Relaxed structures: F-43m ZnS(110) on P21/c Bi2O3(010)

4 cells of ZnS(110) on 2 of Bi2O3(010), with [1-10] along [001]; the film is strained by +3.5% and −4.5% in the plane and +0.2% along its normal. The learned potential PET-MAD placed the film on the substrate, for up to three pairs of terminations. DFT then relaxed up to 6 Å on each side of the interface, with the rest of the substrate held and the rest of the film rigid, and the same atoms of each slab alone.

The interface (40 Bi, 60 O, 40 S and 40 Zn atoms), relaxed in r2SCAN+rVV10:
180
Lattice="2.8711 6.8692 0 -8.8677 6.8692 0 0 0 51.84" pbc="T T F"
O -5.339 4.808 6.689
O 0.53 4.808 6.689
Bi -3.506 5.796 6.752
Bi 2.363 5.796 6.752
O -2.486 4.24 7.746
O -5.484 11.11 7.746
Bi -5.437 8.687 7.883
Bi 0.433 8.687 7.883
O -7.369 6.897 8.03
O -1.5 6.897 8.03
Bi -0.533 4.848 8.519
O -4.286 6.756 8.498
O 1.583 6.756 8.498
Bi -3.532 11.717 8.519
O -0.558 2.51 8.638
O -3.557 9.379 8.638
Bi -8.352 7.727 9.7
Bi -2.483 7.727 9.7
O -6.361 8.892 9.756
O -0.492 8.892 9.756
O -2.007 5.469 10.709
O -5.005 12.339 10.709
Bi -3.908 4.389 10.803
Bi -6.907 11.258 10.803
O -4.909 6.01 11.906
O 0.961 6.01 11.906
Bi -5.054 8.404 11.921
Bi 0.815 8.404 11.921
O 0.051 3.356 12.034
O -2.947 10.225 12.034
O -3.049 3.513 12.548
O -6.048 10.383 12.548
Bi -6.812 5.334 12.661
Bi -0.943 5.334 12.661
O -6.958 7.728 12.676
O -1.088 7.728 12.676
Bi 0.916 2.506 13.798
Bi -2.083 9.376 13.798
O -1.03 1.423 13.911
O -4.029 8.292 13.911
O -5.464 4.857 14.699
O 0.405 4.857 14.699
Bi -3.518 5.941 14.812
Bi 2.351 5.941 14.812
Bi -2.378 1.9 15.949
O -2.524 4.293 15.935
Bi -5.376 8.769 15.949
O -5.522 11.163 15.935
O -7.483 6.948 16.062
O -1.614 6.948 16.062
O -4.383 6.79 16.577
O 1.487 6.79 16.577
O -0.475 2.576 16.704
Bi -0.62 4.97 16.69
O -3.473 9.445 16.704
Bi -3.618 11.839 16.69
Bi -8.348 7.798 17.827
Bi -2.479 7.798 17.827
O -6.402 8.881 17.94
O -0.532 8.881 17.94
O -1.968 5.447 18.728
O -4.966 12.316 18.728
Bi -3.914 4.363 18.841
Bi -6.912 11.232 18.841
O -4.909 6.01 19.963
O 0.961 6.01 19.963
Bi -5.054 8.404 19.978
Bi 0.815 8.404 19.978
O 0.051 3.356 20.091
O -2.947 10.225 20.091
O -3.049 3.513 20.606
O -6.048 10.383 20.606
Bi -6.807 5.329 20.692
Bi -0.944 5.327 20.698
O -6.967 7.722 20.703
O -1.1 7.725 20.704
Bi 0.911 2.484 21.845
Bi -2.109 9.342 21.843
O -1.054 1.468 21.957
O -4.058 8.307 21.961
O -5.413 4.818 22.823
O 0.466 4.811 22.814
Bi 2.424 5.936 22.866
Bi -3.466 5.997 22.9
O -2.35 4.354 23.911
Bi -2.413 2.08 24.011
O -5.449 11.164 23.979
O -7.528 6.901 24.098
O -1.589 6.98 24.077
Bi -5.452 8.779 24.148
O 1.434 6.815 24.522
O -4.421 6.796 24.608
O -0.437 2.55 24.718
Bi -6.383 4.969 24.71
Bi -0.461 5.088 24.706
O -3.441 9.392 24.738
Bi 0.346 0.925 25.81
Bi -2.457 7.917 25.87
O -0.668 9.173 25.963
O -6.522 8.7 26.069
Zn -2.679 2.505 27.738
S -0.677 3.735 27.784
S -5.588 5.783 27.816
S 0.844 7.149 27.9
Zn -5.991 8.066 27.854
S -4.06 9.264 27.978
Zn -0.877 5.847 28.457
Zn -4.455 11.413 28.466
S -3.816 3.064 29.745
Zn 0.63 3.47 29.704
S -7.535 8.175 29.693
Zn -4.455 5.277 29.768
Zn 2.151 7.023 29.784
S -6.21 11.634 29.849
S -2.47 6.501 29.893
Zn -2.926 8.76 29.895
Zn -2.569 2.734 31.681
S -0.546 3.91 31.685
S -5.738 5.609 31.699
S 0.881 7.374 31.713
Zn -6.322 7.841 31.669
S -4.306 9.046 31.734
Zn -4.869 11.271 31.734
Zn -1.098 6.14 31.758
S -3.866 3.053 33.609
Zn 0.719 3.557 33.61
Zn -4.432 5.274 33.61
S -2.43 6.488 33.609
Zn 2.155 6.991 33.61
S -7.582 8.205 33.609
Zn -2.997 8.708 33.61
S -6.146 11.64 33.609
Zn -2.574 2.698 35.513
S -0.572 3.912 35.512
S -5.724 5.629 35.512
Zn -1.139 6.132 35.513
S 0.863 7.346 35.512
Zn -6.29 7.85 35.513
S -4.288 9.064 35.512
Zn -4.855 11.284 35.513
S -3.866 3.053 37.415
Zn 0.719 3.557 37.416
Zn -4.432 5.274 37.416
S -2.43 6.488 37.415
Zn 2.155 6.991 37.416
S -7.582 8.205 37.415
Zn -2.997 8.708 37.416
S -6.146 11.64 37.415
Zn -2.574 2.698 39.319
S -0.572 3.912 39.318
S -5.724 5.629 39.318
Zn -1.139 6.132 39.319
S 0.863 7.346 39.318
Zn -6.29 7.85 39.319
S -4.288 9.064 39.318
Zn -4.855 11.284 39.319
S -3.849 3.056 41.238
Zn 0.731 3.567 41.191
Zn -4.421 5.284 41.191
S -2.413 6.491 41.238
Zn 2.166 7.001 41.191
S -7.565 8.208 41.238
Zn -2.985 8.719 41.191
S -6.129 11.643 41.238
S -0.575 3.917 43.096
S -5.727 5.635 43.096
S 0.861 7.352 43.096
S -4.291 9.069 43.096
Zn -2.589 2.702 43.207
Zn -1.153 6.137 43.207
Zn -6.305 7.854 43.207
Zn -4.869 11.289 43.207
Zn 1.088 3.471 44.568
Zn -4.064 5.188 44.568
Zn 2.524 6.906 44.568
Zn -2.628 8.623 44.568
S -3.775 3.052 45.152
S -2.34 6.487 45.152
S -7.491 8.204 45.152
S -6.056 11.638 45.152

The strained slab of F-43m ZnS(110) alone (40 S and 40 Zn atoms), relaxed in r2SCAN+rVV10:
80
Lattice="2.8711 6.8692 0 -8.8677 6.8692 0 0 0 30.72" pbc="T T F"
S -0.471 3.905 6.671
S -5.623 5.623 6.67
S 0.964 7.339 6.67
S -4.187 9.057 6.67
Zn -2.193 2.606 7.253
Zn -0.758 6.041 7.254
Zn -5.909 7.758 7.253
Zn -4.474 11.193 7.253
Zn 0.715 3.555 8.617
Zn -4.437 5.273 8.616
Zn 2.15 6.99 8.617
Zn -3.002 8.707 8.616
S -3.858 3.053 8.729
S -2.422 6.488 8.73
S -7.574 8.206 8.729
S -6.139 11.64 8.729
Zn -2.553 2.701 10.633
S -0.546 3.908 10.588
S -5.697 5.626 10.588
Zn -1.117 6.136 10.633
S 0.89 7.343 10.588
Zn -6.269 7.854 10.633
S -4.261 9.061 10.588
Zn -4.833 11.288 10.633
S -3.86 3.047 12.507
Zn 0.725 3.551 12.508
Zn -4.426 5.268 12.508
S -2.424 6.482 12.507
Zn 2.161 6.985 12.508
S -7.576 8.199 12.507
Zn -2.991 8.703 12.508
S -6.14 11.634 12.507
Zn -2.568 2.692 14.411
S -0.566 3.906 14.41
S -5.718 5.623 14.41
Zn -1.133 6.127 14.411
S 0.869 7.341 14.41
Zn -6.285 7.844 14.411
S -4.282 9.058 14.41
Zn -4.849 11.279 14.411
S -3.86 3.047 16.313
Zn 0.725 3.551 16.314
Zn -4.426 5.268 16.314
S -2.424 6.482 16.313
Zn 2.161 6.985 16.314
S -7.576 8.199 16.313
Zn -2.991 8.703 16.314
S -6.14 11.634 16.313
Zn -2.568 2.692 18.217
S -0.566 3.906 18.216
S -5.718 5.623 18.216
Zn -1.133 6.127 18.217
S 0.869 7.341 18.216
Zn -6.285 7.844 18.217
S -4.282 9.058 18.216
Zn -4.849 11.279 18.217
S -3.843 3.05 20.137
Zn 0.737 3.561 20.09
Zn -4.415 5.278 20.09
S -2.407 6.485 20.137
Zn 2.172 6.996 20.09
S -7.559 8.202 20.137
Zn -2.979 8.713 20.09
S -6.123 11.637 20.137
S -0.569 3.912 21.994
S -5.721 5.629 21.994
S 0.866 7.346 21.994
S -4.285 9.064 21.994
Zn -2.583 2.697 22.106
Zn -1.147 6.131 22.106
Zn -6.299 7.849 22.106
Zn -4.863 11.283 22.106
Zn 1.094 3.465 23.467
Zn -4.058 5.183 23.467
Zn 2.529 6.9 23.467
Zn -2.622 8.617 23.467
S -3.769 3.046 24.05
S -2.334 6.481 24.05
S -7.486 8.198 24.05
S -6.05 11.633 24.05
